Relaxed structures from a DFT study of Si on Al's site at the 1/2⟨110⟩ 60° dislocation in Al (Fm-3m)

They can include metastable forms and reference structures, such as a clean host or a free molecule. Learned potentials proposed many of the starting structures, and made any amorphous part.

The defect in the dipole's cell (Al629Si), relaxed in PBEsol with the first 423 atoms held:
630
Lattice="43.3893 0 -0.7098 1.2841 27.7781 0.7352 0 0 8.5178" pbc="T T T"
Al 42.283 10.453 -0.291
Al 39.009 12.646 -0.262
Al 27.617 3.15 -0.191
Al 22.583 3.271 -0.233
Al 24.313 5.518 -0.17
Al 40.767 8.048 -0.192
Al 37.442 10.248 -0.186
Al 36.067 0.99 -0.058
Al 32.639 3.179 -0.118
Al 37.671 3.33 -0.068
Al 29.294 5.449 -0.14
Al 34.268 5.519 -0.109
Al 39.254 5.678 -0.104
Al 26.018 7.792 -0.125
Al 30.944 7.769 -0.119
Al 21.109 7.94 -0.125
Al 35.867 7.873 -0.133
Al 41.154 1.187 -0.003
Al 42.734 3.523 -0.03
Al 2.209 8.272 0.344
Al 3.698 10.674 0.251
Al 0.896 5.864 0.652
Al 2.873 1.386 0.794
Al 4.491 3.717 0.83
Al 39.265 24.295 0.781
Al 44.328 24.488 0.819
Al 40.845 26.63 0.753
Al 41.233 19.77 0.943
Al 42.745 22.14 0.854
Al 8.019 1.49 0.991
Al 42.991 15.171 1.014
Al 39.718 17.365 1.043
Al 18.273 1.177 1.109
Al 13.153 1.408 1.09
Al 9.747 3.768 1.118
Al 6.125 5.994 1.135
Al 41.42 12.756 1.096
Al 38.171 14.949 1.142
Al 25.104 3.194 1.203
Al 20.053 3.373 1.179
Al 14.944 3.61 1.175
Al 21.814 5.596 1.242
Al 43.195 8.152 1.166
Al 39.868 10.345 1.187
Al 36.594 12.546 1.214
Al 33.527 0.907 1.316
Al 30.129 3.143 1.265
Al 35.153 3.246 1.332
Al 26.805 5.466 1.262
Al 31.78 5.468 1.298
Al 36.758 5.592 1.316
Al 16.768 5.804 1.251
Al 41.759 5.77 1.322
Al 11.492 6.012 1.274
Al 28.48 7.762 1.299
Al 33.406 7.808 1.298
Al 23.559 7.853 1.292
Al 18.676 8.045 1.302
Al 38.322 7.954 1.264
Al 13.914 8.303 1.338
Al 35.008 10.167 1.269
Al 38.609 1.086 1.392
Al 40.196 3.424 1.367
Al 9.278 8.399 1.398
Al 15.6 10.571 1.396
Al 17.28 12.84 1.433
Al 10.841 10.766 1.463
Al 12.485 13.056 1.479
Al 14.131 15.335 1.505
Al 9.285 15.421 1.545
Al 15.8 17.611 1.541
Al 2.543 26.828 1.519
Al 4.59 8.361 1.597
Al 6.091 10.733 1.584
Al 7.673 13.087 1.55
Al 4.438 15.35 1.617
Al 1.169 17.57 1.647
Al 6.042 17.709 1.586
Al 10.927 17.733 1.557
Al 2.744 19.945 1.594
Al 12.593 20.028 1.586
Al 7.667 20.05 1.58
Al 4.342 22.299 1.57
Al 14.298 22.302 1.631
Al 9.317 22.37 1.6
Al 5.97 24.639 1.578
Al 7.621 26.969 1.622
Al 2.851 12.971 1.67
Al 16.026 24.549 1.694
Al 10.992 24.67 1.651
Al 12.698 26.944 1.728
Al 1.298 10.569 1.763
Al 17.784 26.762 1.766
Al 1.9 3.621 2.147
Al 38.295 26.529 2.14
Al 0.314 1.288 2.159
Al 3.465 5.945 2.217
Al 41.802 24.394 2.223
Al 43.389 26.731 2.198
Al 5.437 1.463 2.298
Al 43.678 19.864 2.326
Al 40.24 22.048 2.268
Al 7.12 3.751 2.441
Al 43.83 12.869 2.449
Al 42.132 17.473 2.403
Al 38.805 19.665 2.425
Al 15.714 1.298 2.523
Al 10.59 1.477 2.476
Al 42.283 10.453 2.548
Al 40.58 15.061 2.495
Al 27.617 3.15 2.649
Al 22.583 3.271 2.606
Al 17.508 3.488 2.596
Al 12.357 3.721 2.583
Al 40.767 8.048 2.648
Al 39.009 12.646 2.577
Al 32.639 3.179 2.722
Al 29.294 5.449 2.7
Al 24.312 5.518 2.669
Al 34.268 5.519 2.73
Al 19.304 5.694 2.663
Al 39.254 5.678 2.736
Al 14.176 5.92 2.684
Al 8.78 6.023 2.666
Al 26.018 7.792 2.714
Al 30.943 7.769 2.72
Al 21.109 7.94 2.714
Al 35.867 7.873 2.706
Al 16.274 8.166 2.736
Al 37.442 10.248 2.653
Al 36.067 0.99 2.781
Al 41.154 1.187 2.837
Al 37.671 3.33 2.771
Al 42.734 3.523 2.809
Al 11.592 8.408 2.785
Al 17.988 10.436 2.791
Al 13.221 10.698 2.846
Al 6.946 8.365 2.88
Al 8.466 10.761 2.934
Al 14.886 12.964 2.875
Al 10.078 13.096 2.929
Al 11.711 15.399 2.942
Al 5.264 13.044 3.023
Al 6.861 15.402 2.995
Al 3.602 17.651 3.031
Al 8.484 17.739 2.988
Al 13.367 17.689 2.969
Al 5.204 20.01 3.003
Al 15.051 19.967 3.008
Al 10.131 20.057 3.002
Al 1.852 22.226 2.984
Al 6.83 22.35 3.002
Al 11.806 22.353 3.037
Al 3.457 24.572 2.968
Al 8.481 24.676 3.034
Al 5.082 26.911 2.983
Al 3.698 10.674 3.091
Al 2.017 15.271 3.087
Al 13.506 24.626 3.097
Al 10.161 26.978 3.105
Al 2.209 8.272 3.184
Al 15.237 26.868 3.173
Al 0.896 5.864 3.491
Al 2.873 1.386 3.633
Al 39.265 24.295 3.62
Al 40.845 26.63 3.592
Al 4.491 3.717 3.669
Al 42.745 22.14 3.694
Al 44.328 24.488 3.658
Al 8.019 1.49 3.83
Al 41.233 19.77 3.782
Al 18.273 1.177 3.948
Al 13.153 1.408 3.929
Al 41.42 12.756 3.935
Al 42.991 15.171 3.853
Al 39.718 17.365 3.882
Al 25.104 3.194 4.042
Al 20.053 3.373 4.018
Al 14.944 3.61 4.014
Al 9.747 3.768 3.958
Al 6.125 5.994 3.974
Al 43.195 8.152 4.005
Al 39.868 10.345 4.027
Al 38.171 14.949 3.981
Al 30.129 3.143 4.105
Al 26.805 5.466 4.102
Al 31.78 5.468 4.137
Al 21.814 5.596 4.082
Al 16.768 5.804 4.09
Al 11.492 6.012 4.114
Al 28.48 7.762 4.138
Al 33.406 7.808 4.137
Al 23.559 7.853 4.131
Al 18.676 8.045 4.142
Al 38.322 7.954 4.104
Al 35.008 10.167 4.108
Al 36.594 12.546 4.053
Al 33.527 0.907 4.155
Al 38.609 1.086 4.231
Al 35.153 3.246 4.171
Al 40.196 3.424 4.206
Al 36.758 5.592 4.155
Al 41.759 5.77 4.161
Al 13.914 8.303 4.177
Al 9.278 8.399 4.238
Al 15.6 10.571 4.235
Al 10.841 10.766 4.302
Al 17.28 12.84 4.272
Al 12.485 13.056 4.318
Al 14.131 15.335 4.344
Al 4.59 8.361 4.436
Al 6.091 10.733 4.423
Al 7.673 13.087 4.389
Al 9.285 15.421 4.384
Al 15.8 17.611 4.38
Al 6.042 17.709 4.425
Al 10.927 17.733 4.397
Al 2.744 19.945 4.433
Al 12.593 20.028 4.425
Al 7.667 20.05 4.419
Al 4.342 22.299 4.409
Al 9.317 22.37 4.44
Al 5.97 24.639 4.417
Al 2.543 26.828 4.358
Al 2.851 12.971 4.509
Al 4.438 15.35 4.456
Al 1.169 17.57 4.487
Al 14.298 22.302 4.47
Al 16.026 24.549 4.533
Al 10.992 24.67 4.49
Al 7.621 26.969 4.461
Al 1.298 10.569 4.602
Al 17.784 26.762 4.605
Al 12.698 26.944 4.567
Al 0.314 1.288 4.998
Al 1.9 3.621 4.986
Al 38.295 26.529 4.98
Al 43.389 26.731 5.037
Al 5.437 1.463 5.137
Al 3.465 5.945 5.056
Al 40.24 22.048 5.107
Al 41.802 24.394 5.062
Al 42.132 17.473 5.243
Al 43.678 19.864 5.165
Al 10.59 1.477 5.316
Al 7.12 3.751 5.281
Al 43.83 12.869 5.289
Al 40.58 15.061 5.334
Al 38.805 19.665 5.265
Al 15.714 1.298 5.362
Al 22.583 3.271 5.445
Al 17.508 3.488 5.436
Al 12.357 3.721 5.422
Al 42.283 10.453 5.387
Al 39.009 12.646 5.417
Al 27.617 3.15 5.488
Al 29.294 5.449 5.539
Al 24.312 5.518 5.508
Al 19.304 5.694 5.502
Al 14.176 5.92 5.523
Al 8.78 6.023 5.506
Al 35.867 7.873 5.545
Al 40.767 8.048 5.487
Al 37.442 10.248 5.493
Al 36.067 0.99 5.62
Al 32.639 3.179 5.561
Al 37.671 3.33 5.61
Al 42.734 3.523 5.648
Al 34.268 5.519 5.57
Al 39.254 5.678 5.575
Al 26.018 7.792 5.553
Al 30.944 7.769 5.56
Al 21.109 7.94 5.553
Al 16.274 8.166 5.576
Al 11.592 8.408 5.624
Al 17.988 10.436 5.63
Al 41.154 1.187 5.676
Al 6.946 8.365 5.72
Al 13.221 10.698 5.685
Al 14.886 12.964 5.714
Al 8.466 10.761 5.773
Al 10.078 13.096 5.768
Al 6.861 15.402 5.835
Al 11.711 15.399 5.781
Al 8.484 17.739 5.827
Al 13.367 17.689 5.809
Al 5.204 20.01 5.842
Al 15.051 19.967 5.847
Al 10.131 20.057 5.841
Al 1.852 22.226 5.823
Al 6.83 22.35 5.841
Al 3.457 24.572 5.807
Al 5.082 26.911 5.823
Al 3.698 10.674 5.93
Al 5.264 13.044 5.863
Al 2.017 15.271 5.926
Al 3.602 17.651 5.871
Al 11.806 22.353 5.877
Al 13.506 24.626 5.936
Al 8.481 24.676 5.873
Al 10.161 26.978 5.945
Al 2.209 8.272 6.023
Al 15.237 26.868 6.012
Al 0.896 5.864 6.33
Al 40.845 26.63 6.432
Al 2.873 1.386 6.472
Al 4.491 3.717 6.508
Al 42.745 22.14 6.533
Al 39.265 24.295 6.459
Al 44.328 24.488 6.497
Al 41.233 19.77 6.622
Al 8.019 1.49 6.669
Al 42.991 15.171 6.692
Al 39.718 17.365 6.722
Al 18.273 1.177 6.787
Al 13.153 1.408 6.769
Al 9.747 3.768 6.797
Al 6.125 5.994 6.814
Al 43.195 8.152 6.845
Al 41.42 12.756 6.775
Al 38.171 14.949 6.82
Al 30.129 3.143 6.944
Al 25.104 3.194 6.882
Al 20.053 3.373 6.858
Al 14.944 3.61 6.853
Al 26.805 5.466 6.941
Al 21.814 5.596 6.921
Al 16.768 5.804 6.929
Al 38.322 7.954 6.943
Al 35.008 10.167 6.948
Al 39.868 10.345 6.866
Al 36.594 12.546 6.893
Al 33.527 0.907 6.995
Al 35.153 3.246 7.01
Al 40.196 3.424 7.046
Al 31.78 5.468 6.976
Al 36.758 5.592 6.995
Al 41.759 5.77 7
Al 11.493 6.012 6.953
Al 28.48 7.762 6.977
Al 33.406 7.808 6.976
Al 23.559 7.853 6.971
Al 18.676 8.045 6.981
Al 13.914 8.303 7.016
Al 38.609 1.086 7.071
Al 9.278 8.399 7.077
Al 15.6 10.571 7.074
Al 10.841 10.766 7.142
Al 17.28 12.84 7.112
Al 7.673 13.087 7.228
Al 12.485 13.056 7.157
Al 14.131 15.335 7.183
Al 9.285 15.421 7.223
Al 15.8 17.611 7.219
Al 10.927 17.733 7.236
Al 4.342 22.299 7.248
Al 2.543 26.828 7.197
Al 4.59 8.361 7.275
Al 6.091 10.733 7.262
Al 2.851 12.971 7.348
Al 4.438 15.35 7.295
Al 1.169 17.57 7.326
Al 6.042 17.709 7.265
Al 2.744 19.945 7.273
Al 12.593 20.028 7.264
Al 7.667 20.05 7.258
Al 14.298 22.302 7.31
Al 9.317 22.37 7.279
Al 5.97 24.639 7.256
Al 10.992 24.67 7.33
Al 7.621 26.969 7.301
Al 1.298 10.569 7.442
Al 16.026 24.549 7.372
Al 17.784 26.762 7.445
Al 12.698 26.944 7.406
Al 0.314 1.288 7.838
Al 1.9 3.621 7.826
Al 38.295 26.529 7.819
Al 3.465 5.945 7.895
Al 40.24 22.048 7.947
Al 41.802 24.394 7.901
Al 43.389 26.731 7.876
Al 5.437 1.463 7.977
Al 43.678 19.864 8.005
Al 7.12 3.751 8.12
Al 43.83 12.869 8.128
Al 42.132 17.473 8.082
Al 38.805 19.665 8.104
Al 15.714 1.298 8.202
Al 10.59 1.477 8.155
Al 40.58 15.061 8.174
Al 17.508 3.488 8.275
Al 12.357 3.721 8.262
Al 19.304 5.694 8.341
Al 8.78 6.023 8.345
Al 14.176 5.92 8.362
Al 16.274 8.166 8.415
Al 11.592 8.408 8.464
Al 17.988 10.436 8.47
Al 13.221 10.698 8.524
Al 6.946 8.365 8.559
Al 8.466 10.761 8.613
Al 14.886 12.964 8.553
Al 10.078 13.096 8.607
Al 11.711 15.399 8.621
Al 13.367 17.689 8.648
Al 3.457 24.572 8.647
Al 5.264 13.044 8.702
Al 6.861 15.402 8.674
Al 3.602 17.651 8.71
Al 8.484 17.739 8.667
Al 5.204 20.01 8.681
Al 15.051 19.967 8.687
Al 10.131 20.057 8.68
Al 1.852 22.226 8.663
Al 6.83 22.35 8.681
Al 11.806 22.353 8.716
Al 8.481 24.676 8.713
Al 5.082 26.911 8.662
Al 2.017 15.271 8.766
Al 13.506 24.626 8.776
Al 10.161 26.978 8.784
Al 15.237 26.868 8.852
Al 25.913 0.873 -0.267
Al 20.829 1.057 -0.305
Al 30.987 0.848 -0.16
Al 34.173 12.47 -0.156
Al 27.684 10.087 -0.096
Al 32.569 10.111 -0.125
Al 22.811 10.21 -0.08
Al 29.326 12.399 -0.085
Al 30.933 14.738 -0.089
Al 24.48 12.487 -0.045
Al 26.127 14.767 -0.019
Al 29.287 19.444 0.05
Al 27.12 21.755 0.173
Al 32.485 21.827 0.331
Al 28.858 24.041 0.344
Al 23.674 24.205 0.289
Al 25.462 26.403 0.373
Al 30.588 26.325 0.472
Al 34.121 24.101 0.637
Al 35.737 26.432 0.669
Al 37.713 21.953 0.812
Al 23.376 0.947 1.129
Al 36.395 19.548 1.114
Al 28.448 0.84 1.196
Al 34.908 17.147 1.208
Al 25.244 10.132 1.331
Al 30.127 10.08 1.312
Al 31.75 12.42 1.305
Al 33.344 14.779 1.277
Al 20.392 10.315 1.352
Al 26.9 12.422 1.357
Al 22.07 12.588 1.393
Al 28.531 14.728 1.368
Al 23.727 14.86 1.425
Al 30.132 17.071 1.361
Al 31.644 19.458 1.412
Al 18.942 15.115 1.469
Al 25.39 17.123 1.454
Al 20.63 17.387 1.509
Al 27.019 19.391 1.525
Al 22.359 19.655 1.555
Al 17.507 19.881 1.586
Al 29.834 21.798 1.643
Al 24.445 21.891 1.617
Al 19.31 22.126 1.638
Al 26.264 24.082 1.717
Al 21.106 24.331 1.704
Al 28.021 26.337 1.825
Al 22.9 26.519 1.778
Al 31.491 24.069 1.864
Al 33.173 26.356 2.005
Al 35.144 21.872 2.096
Al 36.708 24.197 2.156
Al 20.829 1.056 2.534
Al 37.31 17.251 2.537
Al 25.913 0.873 2.573
Al 35.759 14.849 2.631
Al 30.987 0.849 2.679
Al 27.684 10.087 2.742
Al 32.568 10.111 2.714
Al 34.173 12.47 2.684
Al 30.935 14.739 2.75
Al 32.511 17.09 2.715
Al 34.005 19.458 2.7
Al 22.811 10.21 2.759
Al 29.325 12.399 2.755
Al 24.479 12.486 2.795
Al 19.672 12.71 2.832
Al 26.126 14.764 2.821
Al 27.769 17.044 2.836
Al 21.334 14.983 2.868
Al 16.542 15.237 2.908
Al 23.017 17.253 2.906
Al 18.224 17.509 2.948
Al 29.329 19.422 2.903
Al 24.703 19.514 2.963
Al 19.949 19.777 2.997
Al 27.124 21.793 3.031
Al 21.849 22.014 3.048
Al 16.798 22.224 3.058
Al 23.672 24.203 3.126
Al 18.559 24.447 3.121
Al 32.479 21.825 3.17
Al 28.865 24.046 3.185
Al 25.464 26.399 3.214
Al 20.339 26.643 3.192
Al 30.591 26.327 3.311
Al 34.117 24.099 3.477
Al 35.736 26.432 3.508
Al 37.714 21.953 3.651
Al 28.447 0.84 4.035
Al 23.376 0.947 3.968
Al 34.908 17.146 4.048
Al 36.395 19.547 3.953
Al 31.749 12.42 4.144
Al 33.345 14.778 4.116
Al 25.243 10.132 4.17
Al 30.128 10.08 4.151
Al 20.392 10.315 4.192
Al 26.9 12.421 4.197
Al 22.07 12.587 4.232
Al 28.532 14.725 4.213
Al 30.138 17.065 4.205
Al 23.727 14.859 4.266
Al 18.943 15.115 4.308
Al 25.391 17.12 4.295
Al 20.63 17.388 4.349
Al 27.021 19.385 4.341
Al 31.646 19.459 4.268
Al 22.358 19.656 4.409
Al 17.507 19.881 4.425
Al 29.826 21.793 4.483
Al 24.444 21.892 4.458
Al 19.309 22.126 4.477
Al 21.107 24.331 4.542
Al 26.268 24.076 4.565
Al 22.9 26.519 4.617
Al 31.487 24.066 4.704
Al 28.021 26.337 4.665
Al 33.171 26.354 4.845
Al 35.148 21.873 4.935
Al 36.71 24.197 4.995
Al 25.913 0.874 5.412
Al 20.828 1.057 5.374
Al 37.311 17.25 5.376
Al 30.987 0.848 5.518
Al 34.173 12.47 5.523
Al 35.758 14.849 5.47
Al 34.01 19.458 5.541
Al 27.684 10.087 5.583
Al 32.569 10.111 5.554
Al 22.81 10.21 5.599
Al 29.327 12.399 5.595
Al 24.479 12.487 5.634
Al 30.934 14.737 5.59
Al 32.511 17.091 5.556
Al 19.672 12.711 5.672
Al 26.126 14.764 5.662
Al 21.336 14.987 5.707
Al 16.543 15.236 5.747
Al 27.764 17.056 5.676
Al 23.021 17.26 5.746
Al 18.223 17.509 5.786
Al 29.291 19.434 5.76
Al 24.744 19.524 5.814
Al 19.945 19.777 5.838
Al 27.103 21.738 5.887
Al 21.846 22.016 5.888
Al 16.798 22.224 5.897
Al 32.483 21.824 6.009
Al 28.851 24.037 6.021
Al 23.676 24.207 5.963
Al 18.56 24.447 5.961
Al 20.34 26.643 6.031
Al 25.464 26.402 6.054
Al 30.585 26.323 6.15
Al 34.121 24.1 6.316
Al 35.737 26.432 6.347
Al 37.715 21.954 6.49
Al 23.375 0.949 6.806
Al 36.397 19.548 6.793
Al 28.448 0.839 6.873
Al 34.908 17.147 6.887
Al 25.243 10.132 7.01
Al 30.127 10.081 6.991
Al 20.392 10.315 7.031
Al 26.9 12.418 7.037
Al 31.75 12.42 6.983
Al 33.343 14.78 6.956
Al 30.132 17.069 7.045
Al 22.071 12.587 7.071
Al 28.529 14.726 7.051
Al 23.727 14.863 7.105
Al 18.943 15.115 7.147
Al 25.396 17.124 7.132
Al 31.64 19.459 7.1
Al 20.629 17.388 7.188
Si 27.023 19.362 7.186
Al 22.363 19.654 7.241
Al 17.506 19.881 7.264
Al 29.847 21.809 7.319
Al 24.417 21.903 7.297
Al 19.31 22.126 7.316
Al 26.264 24.071 7.399
Al 21.107 24.332 7.382
Al 31.495 24.072 7.543
Al 28.018 26.336 7.503
Al 22.901 26.519 7.457
Al 33.174 26.357 7.684
Al 35.148 21.873 7.774
Al 36.71 24.198 7.834
Al 37.311 17.25 8.216
Al 35.758 14.849 8.309
Al 32.509 17.093 8.393
Al 34.009 19.459 8.377
Al 19.673 12.71 8.51
Al 21.336 14.986 8.547
Al 27.76 17.066 8.513
Al 16.543 15.236 8.586
Al 23.021 17.258 8.582
Al 18.223 17.508 8.626
Al 24.744 19.523 8.625
Al 19.946 19.776 8.674
Al 21.845 22.016 8.729
Al 16.797 22.225 8.737
Al 18.56 24.447 8.8
Al 20.34 26.643 8.87
